Relaxed point defects in LiSi2As3 (Cc)

Each is one defect in a periodic cell, named by the atoms that it adds and removes. Nearby atoms may have rearranged, and its site needn't be the most stable one. Unless it was free, the lattice is the bulk crystal's, which may come from another functional.

One As vacancy (As23Li8Si16, charge -3), loosely relaxed in r2SCAN:
47
Lattice="-5.4224 5.9966 6.3342 -5.4224 -5.9966 6.3342 8.0907 5.9966 6.3264" pbc="T T T"
As -0.004 1.219 2.473
Li -1.043 -0.927 3.274
Si -1.232 2.989 3.469
As -4.314 0.971 5.625
As 2.299 4.656 5.594
As -4.415 4.889 5.634
As -4.346 -2.987 5.709
As -1.094 -1.032 5.746
Li -1.443 2.246 6.053
Si -2.158 4.758 6.335
Si 1.101 2.777 6.45
Si -5.432 2.97 6.361
Si 4.439 4.902 6.366
As -1.967 1.255 8.476
As -2.125 5.15 8.748
As -2.034 -3.061 8.833
As -5.386 2.929 8.793
As 1.431 2.889 8.848
As 4.674 5.036 8.766
As 1.326 7.098 8.783
As -5.496 -1.035 8.862
Li -3.069 -0.82 9.5
Si 0.124 0.992 9.479
Si -3.047 3.093 9.482
Li 0.223 4.99 9.513
Si 3.498 7.013 9.543
Si -6.563 0.986 9.595
Si 3.7 3.014 9.625
Si -3.298 7.009 9.628
Si 0.276 9.018 9.553
As 0.183 0.86 11.871
As -3.082 2.991 11.883
As 0.398 4.787 11.931
As -6.473 0.859 11.974
As -3.023 6.888 11.991
As 0.329 9.007 11.969
Li -4.099 0.831 12.68
Li 2.527 0.909 12.746
Si -7.435 2.921 12.736
Si -0.776 2.904 12.657
Si -4.274 4.954 12.664
Li -0.689 6.843 12.726
Si 2.549 4.965 12.783
As -0.727 2.904 15.028
As -4.105 5.015 15.067
As -0.636 7.145 15.137
Li -1.761 5.028 15.867

One As vacancy (As23Li8Si16, charge +1), relaxed in r2SCAN:
47
Lattice="-5.4224 5.9966 6.3342 -5.4224 -5.9966 6.3342 8.0907 5.9966 6.3264" pbc="T T T"
Li -0.834 -0.858 3.008
Si 1.902 1.239 3.149
Si -0.797 2.956 3.197
As -0.958 -1.165 5.476
As 2.225 0.973 5.518
As -4.409 0.907 5.595
As -0.967 3.004 5.627
As 2.394 4.824 5.589
As -4.378 -2.98 5.682
As -4.517 4.887 5.672
Li -2.063 0.855 6.364
Si -5.456 2.89 6.403
Si 1.322 2.96 6.439
Si 4.539 4.943 6.404
Si -2.313 4.972 6.366
Li -5.456 -4.984 6.815
As -5.404 -0.941 8.745
As -1.909 1.273 8.749
As 1.38 7.166 8.732
As -2.051 -2.954 8.75
As -5.395 2.831 8.812
As 4.752 5.042 8.798
As -2.291 5.205 8.773
As 1.395 2.982 8.853
Li -3.059 -0.779 9.511
Si -6.665 0.946 9.549
Li 0.17 5.117 9.513
Si 3.541 6.976 9.547
Si 0.222 1.033 9.598
Si 3.703 3.011 9.573
Si -3.085 3.071 9.578
Si 0.293 9.03 9.567
As -6.511 0.889 11.93
As 0.326 4.808 11.93
As 0.338 0.899 12.004
As -3.039 3.045 11.989
As 0.317 9.002 11.982
Li -0.825 6.886 12.622
Li -4.146 0.91 12.654
Si -0.709 2.916 12.738
Si -7.473 2.959 12.669
Si -4.274 4.975 12.704
Si 2.489 4.97 12.695
As -4.109 5.037 15.096
As -0.724 7.11 15.063
As -0.526 2.833 15.16
Li -1.719 4.977 15.896

One As vacancy (As23Li8Si16, charge -1), loosely relaxed in r2SCAN:
47
Lattice="-5.4224 5.9966 6.3342 -5.4224 -5.9966 6.3342 8.0907 5.9966 6.3264" pbc="T T T"
Li -0.72 -0.562 3.103
As -0.989 -1.201 5.53
As -0.985 3.001 5.473
As -4.402 1.006 5.594
As 2.386 4.826 5.609
As -4.42 -2.949 5.694
As -4.482 5.039 5.799
Si 1.303 2.89 6.307
Si -2.215 4.91 6.334
Li -2.03 0.908 6.394
Si -5.46 3.001 6.395
Si 4.543 4.988 6.408
Li -5.401 -4.851 7.203
As -1.939 4.961 8.715
As -2.144 -3.203 8.768
As -5.464 -0.903 8.755
As -1.966 1.077 8.835
As 1.393 2.903 8.755
As -5.398 2.989 8.815
As 4.766 5.113 8.806
As 1.342 7.147 8.761
Si -6.368 -3.083 9.317
Si -3.512 6.74 9.281
Li -3.107 -1.011 9.509
Si -6.618 1.038 9.528
Si -3.027 3.017 9.521
Li 0.359 5.02 9.508
Si 3.516 7.075 9.528
Si 0.198 0.998 9.613
Si 3.698 3.061 9.573
Si 0.207 9 9.554
As -3.185 6.875 11.757
As -6.495 0.915 11.908
As -3.03 3.04 11.947
As 0.345 4.85 11.916
As 0.296 9.028 11.986
As 0.38 0.952 12.051
Li -0.858 6.899 12.648
Li -4.145 0.921 12.672
Si -7.506 2.921 12.704
Si -0.735 2.97 12.749
Si -4.277 4.963 12.701
Si 2.503 5.049 12.713
As -0.725 3.024 15.147
As -4.145 5 15.11
As -0.694 7.17 15.087
Li -1.81 5.12 16.004

One Li vacancy (As24Li7Si16, charge -1), loosely relaxed in r2SCAN:
47
Lattice="-5.4224 5.9966 6.3342 -5.4224 -5.9966 6.3342 8.0907 5.9966 6.3264" pbc="T T T"
As 0.064 1.255 2.159
Li -0.977 -0.825 3.135
Si -1.003 3.034 3.217
As -1.01 -1.209 5.567
As -4.404 0.93 5.616
As -1.02 3.042 5.637
As 2.404 4.822 5.598
As -4.452 -3.071 5.689
As -4.502 5 5.743
Li -2.053 0.887 6.388
Si 1.307 2.947 6.403
Si -5.419 2.968 6.389
Si -2.281 4.98 6.365
Si 4.566 4.986 6.39
As -2.007 -3.067 8.812
As -5.452 -0.926 8.773
As -1.983 1.171 8.803
As -5.389 2.946 8.817
As 1.373 2.952 8.813
As -2.068 5.071 8.759
As 4.714 5.066 8.782
As 1.385 7.173 8.768
Li -3.097 -0.922 9.517
Si -6.629 1.022 9.547
Li 0.281 5.087 9.524
Si -3.3 7.011 9.507
Si 0.168 1.028 9.605
Si -3.071 3.063 9.568
Si 3.689 3.063 9.582
Si 3.542 7.02 9.558
Si 0.314 9.061 9.57
As -6.485 0.916 11.937
As 0.336 4.826 11.939
As -3.157 6.92 11.903
As 0.418 0.922 12.001
As -3.028 3.037 11.98
As 0.341 9.03 11.982
Li -4.13 0.905 12.687
Si -7.522 2.909 12.729
Si -0.696 2.916 12.736
Si 2.502 4.948 12.71
Si -4.289 4.956 12.719
Li -0.79 6.906 12.663
As -4.099 5.072 15.103
As -0.688 7.168 15.076
As -0.669 2.958 15.163
Li -1.756 5.085 15.949

One Si vacancy (As24Li8Si15, charge -4), relaxed in r2SCAN:
47
Lattice="-5.4224 5.9966 6.3342 -5.4224 -5.9966 6.3342 8.0907 5.9966 6.3264" pbc="T T T"
As -0.038 1.551 2.559
Li -0.955 -0.707 3.122
As -4.439 0.905 5.517
As -0.86 3.179 5.501
As -1.011 -1.12 5.589
As -4.284 4.839 5.594
As 2.42 4.788 5.618
As -4.387 -2.949 5.698
Li -2.034 1.107 6.28
Si -5.358 2.942 6.366
Si -2.103 4.899 6.441
Si 4.573 4.968 6.393
Si 1.251 2.948 6.453
Li -5.425 -5.145 6.559
As -2.039 -3.083 8.825
As -5.634 -1.137 8.849
As -2.059 1.11 8.764
As -5.422 3.018 8.787
As -2.062 5.089 8.818
As 4.681 5.072 8.793
As 1.246 7.077 8.762
As 1.406 2.928 8.856
Si 3.453 7.081 9.436
Li -3.263 -0.962 9.509
Si -6.526 0.955 9.485
Si 0.12 1.006 9.545
Si -3.095 3.066 9.5
Si -3.424 6.973 9.509
Si 3.724 3.031 9.602
Li 0.238 4.995 9.586
As -6.485 0.937 11.916
As 0.298 0.946 11.932
As -3.058 3.065 11.909
As -3.109 6.949 11.936
As 0.333 4.791 11.966
As 0.397 9.048 11.954
Li -4.13 0.917 12.658
Si -7.468 2.948 12.737
Si -4.266 4.997 12.702
Li -0.749 6.916 12.688
Si -0.793 2.926 12.793
Si 2.482 5.003 12.845
As -0.564 2.795 15.078
As -4.07 5.065 15.101
As -0.641 7.151 15.111
Li -1.644 4.937 15.799
Si -5.135 3.042 15.85

One Si vacancy (As24Li8Si15, charge -2), relaxed in r2SCAN:
47
Lattice="-5.4224 5.9966 6.3342 -5.4224 -5.9966 6.3342 8.0907 5.9966 6.3264" pbc="T T T"
As 0.54 1.274 3.033
Li -0.924 -0.843 3.106
Si -0.984 3.013 3.352
As 1.88 1.049 5.176
As -1.068 -1.182 5.522
As -4.4 0.909 5.623
As 2.337 4.848 5.573
As -4.445 4.892 5.631
As -4.377 -3.002 5.731
As -1.101 3.152 5.727
Li -2.037 0.922 6.448
Si -5.457 2.939 6.379
Si 1.219 2.987 6.411
Si 4.508 4.941 6.371
Si -2.287 5.044 6.508
Li -5.431 -5.117 6.807
As -5.445 -0.951 8.8
As -5.343 2.916 8.785
As 1.362 2.977 8.848
As 4.73 4.996 8.776
As -2.199 5.191 8.828
As 1.441 7.177 8.755
As -2.006 1.012 8.89
Li -2.998 -1.243 9.431
Si -6.652 1.018 9.475
Si -2.947 3.075 9.462
Li 0.179 5.12 9.469
Si 3.576 6.975 9.545
Si 0.183 1.003 9.569
Si 3.681 2.983 9.583
As -6.561 0.945 11.876
As -3.061 3.113 11.919
As 0.309 4.855 11.933
As 0.342 9.055 11.861
As 0.336 0.915 12.005
Li -1.035 6.982 12.354
Si -4.347 5.058 12.638
Li -4.176 0.974 12.65
Si -0.745 2.947 12.719
Si 2.476 4.953 12.735
Si -7.442 2.958 12.827
As -0.715 7.154 14.923
As -3.991 5.14 15.013
As -7.288 2.599 15.132
As -0.614 2.897 15.154
Si -5.075 3.135 15.745
Li -1.678 5.06 15.863

One interstitial Si atom (As24Li8Si17, charge +4), loosely relaxed in r2SCAN:
49
Lattice="-5.4224 5.9966 6.3342 -5.4224 -5.9966 6.3342 8.0907 5.9966 6.3264" pbc="T T T"
As 0.312 1.51 2.184
Li -1.56 0.32 3.715
As -0.756 -1.419 5.291
As -4.38 0.788 5.543
As 2.426 4.723 5.538
As -4.28 -2.874 5.618
As -0.992 2.831 5.67
As -4.431 4.69 5.817
Si -2.12 4.845 6.338
Li -2.058 0.449 6.444
Si 1.357 2.903 6.446
Si 4.556 4.909 6.361
Si -4.788 5.16 8.173
As -1.882 1.25 8.698
As -2.418 5.1 8.746
As 4.775 5.062 8.716
As 1.326 7.172 8.703
As -1.903 -2.853 8.763
As -5.472 -0.88 8.751
As -5.339 2.829 8.834
As 1.352 3.037 8.847
Li -3.115 -0.757 9.512
Li 0.118 5.148 9.487
Si 3.461 6.919 9.493
Si -6.539 -2.861 9.603
Si -6.802 0.967 9.633
Si 0.222 1.058 9.606
Si 3.691 3.142 9.563
Si -3.01 2.9 9.74
Si -3.058 7.297 9.657
As 0.339 4.717 11.874
As 0.312 8.954 11.943
As -6.459 0.854 11.964
As 0.292 0.866 11.988
As -3.036 6.926 11.99
Li 2.706 0.988 12.105
As -2.986 2.958 12.11
Li -4.088 0.778 12.636
Si -7.414 2.922 12.692
Si -4.179 4.939 12.712
Si 2.456 4.934 12.69
Li -0.688 6.795 12.691
Si 2.586 8.656 12.694
Si -0.684 2.881 12.786
As -4.049 5.119 15.1
As -0.788 7.187 15.094
As -0.726 2.905 15.208
Si -5.041 3.109 15.879
Li -1.761 5.09 15.944

As in place of one Si atom (As25Li8Si15, charge +1), loosely relaxed in r2SCAN:
48
Lattice="-5.4224 5.9966 6.3342 -5.4224 -5.9966 6.3342 8.0907 5.9966 6.3264" pbc="T T T"
As 0.021 1.242 2.36
Li -1.043 -0.844 3.146
As -1.111 3.135 3.315
As -0.949 -1.338 5.524
As 2.334 4.707 5.51
As -4.494 0.906 5.575
As -4.347 4.759 5.594
As -4.326 -2.988 5.662
As -1.1 2.763 6.177
Li -2.254 0.495 6.399
Si -5.463 2.911 6.406
Si 4.473 4.907 6.351
Si -2.251 4.909 6.499
Si 1.318 2.886 6.558
As -1.795 1.57 8.565
As -5.386 -0.871 8.717
As 4.7 5.112 8.723
As 1.371 7.252 8.692
As -2.018 -2.967 8.825
As -5.402 2.965 8.812
As -2.112 5.239 8.848
As 1.505 3.032 8.923
Li -2.961 -0.681 9.39
Li 0.284 5.162 9.48
Si 3.494 7.028 9.524
Si -6.599 1.017 9.567
Si 0.271 1.1 9.556
Si 3.802 3.093 9.607
Si -3.112 3.245 9.581
Si -3.307 7.156 9.616
As 0.227 0.866 11.921
As -3.069 2.985 11.949
As 0.34 4.754 11.879
As -6.462 0.807 11.959
As -3.129 6.919 11.984
As 0.317 8.993 11.968
Li 2.619 0.868 12.608
Li -4.109 0.81 12.654
Si -0.75 2.891 12.678
Si -4.262 4.929 12.71
Si 2.479 4.927 12.679
Li -0.749 6.833 12.651
Si -7.448 2.831 12.768
As -0.621 7.218 15.048
As -0.79 2.995 15.071
As -4.099 5.091 15.087
Si -5.129 3.101 15.908
Li -1.75 5.179 15.866

Li in place of one Si atom (As24Li9Si15, charge -3), relaxed in r2SCAN:
48
Lattice="-5.4224 5.9966 6.3342 -5.4224 -5.9966 6.3342 8.0907 5.9966 6.3264" pbc="T T T"
As 0.048 1.328 2.382
Li -0.984 -0.758 3.155
Li -1.235 3.102 3.36
As -4.448 0.905 5.519
As -4.205 4.769 5.524
As -1.008 -1.133 5.606
As 2.44 4.793 5.636
As -4.38 -2.964 5.692
As -0.85 3.105 5.759
Li -5.375 -5.218 6.38
Li -2.078 1.024 6.367
Si -5.359 2.947 6.355
Si -2.081 4.938 6.439
Si 4.592 4.979 6.394
Si 1.335 2.948 6.494
As -2.041 -3.073 8.835
As -5.504 -0.937 8.783
As -2.069 1.105 8.83
As -5.411 3.039 8.768
As -2.05 5.086 8.813
As 4.684 5.08 8.789
As 1.201 7.055 8.769
As 1.416 2.919 8.874
Si 3.398 7.032 9.445
Si -6.545 1.032 9.488
Si 0.123 0.992 9.55
Si -3.103 3.076 9.512
Si -3.361 6.969 9.523
Li -3.199 -0.967 9.553
Si 3.72 3.054 9.609
Li 0.24 4.967 9.593
As -6.453 0.963 11.912
As 0.311 0.952 11.928
As -3.068 3.063 11.908
As -3.093 6.949 11.937
As 0.323 4.816 11.974
As 0.406 9.065 11.954
Li -4.105 0.921 12.665
Si -0.799 2.927 12.729
Si -4.258 5.003 12.696
Li -0.737 6.943 12.679
Si -7.473 2.946 12.754
Si 2.487 4.994 12.789
As -0.805 2.852 15.025
As -4.093 5.051 15.089
As -0.643 7.191 15.096
Li -1.701 5.039 15.769
Si -5.144 3.035 15.861

Si in place of one Li atom (As24Li7Si17, charge +3), loosely relaxed in r2SCAN:
48
Lattice="-5.4224 5.9966 6.3342 -5.4224 -5.9966 6.3342 8.0907 5.9966 6.3264" pbc="T T T"
As -0.019 1.102 2.48
Li -1.093 -1.008 3.209
As -1.031 -1.207 5.597
As -4.38 0.971 5.607
As -1.033 3.02 5.62
As 2.437 4.83 5.557
As -4.43 4.943 5.578
As -4.384 -2.967 5.658
Li -2.046 0.871 6.441
Si 1.32 2.963 6.361
Si -2.192 5.014 6.369
Si -5.48 -5.024 6.46
Si -5.497 2.944 6.461
Si 4.557 4.902 6.452
As -2.033 5.047 8.739
As 1.362 7.202 8.732
As -2.027 -3.035 8.827
As -5.427 -0.908 8.769
As -1.949 1.156 8.848
As -5.347 2.948 8.85
As 1.368 2.968 8.781
As 4.673 5.058 8.831
Si -6.504 -2.87 9.544
Li -3.087 -0.902 9.495
Si -6.611 1.036 9.549
Si 0.225 1.029 9.516
Si 3.657 3.006 9.507
Li 0.315 5.113 9.458
Si -3.175 6.99 9.51
Si -3.023 3.056 9.575
Si 3.485 7.017 9.554
Si 0.299 9.06 9.579
As -6.43 0.922 11.922
As 0.332 4.849 11.868
As -3.189 6.909 11.89
As 0.302 0.958 11.973
As -3.023 3.03 11.979
As 0.319 8.998 11.997
Li -0.84 6.886 12.646
Li -4.083 0.886 12.668
Si -4.299 4.937 12.715
Si 2.43 5.043 12.74
Si -7.432 2.88 12.771
Si -0.73 3.032 12.781
As -4.105 5.046 15.094
As -0.655 7.164 15.057
As -0.701 2.957 15.175
Li -1.769 5.117 15.792
